Relaxed crystal structures

Sr4N2HCl (R-3m), relaxed in r2SCAN+rVV10:
{"group": "R-3m", "cell": {"a": 3.834, "c": 39.741}, "sites": [["Sr", "6c", 0, 0, 0.1121], ["Sr", "6c", 0, 0, 0.3776], ["N", "6c", 0, 0, 0.2551], ["H", "3a", 0, 0, 0], ["Cl", "3b", 0, 0, 0.5]]}

BaSrNH (R3m), relaxed in r2SCAN+rVV10:
{"group": "R3m", "cell": {"a": 3.824, "c": 40.082}, "sites": [["N", "3a", 0, 0, 0], ["Sr", "3a", 0, 0, 0.7021], ["H", "3a", 0, 0, 0.0786], ["Ba", "3a", 0, 0, 0.4634], ["N", "3a", 0, 0, 0.1677], ["Sr", "3a", 0, 0, 0.869], ["H", "3a", 0, 0, 0.5768], ["Ba", "3a", 0, 0, 0.2961]]}

SrNH (R3m), relaxed in r2SCAN+rVV10:
{"group": "R3m", "cell": {"a": 4.022, "c": 8.813}, "sites": [["Sr", "3a", 0, 0, 0], ["N", "3a", 0, 0, 0.4834], ["H", "3a", 0, 0, 0.6001]]}

BaSrNH (R3m), relaxed in r2SCAN+rVV10:
{"group": "R3m", "cell": {"a": 3.799, "c": 20.564}, "sites": [["N", "3a", 0, 0, 0], ["Sr", "3a", 0, 0, 0.4028], ["H", "3a", 0, 0, 0.1541], ["Ba", "3a", 0, 0, 0.5939]]}
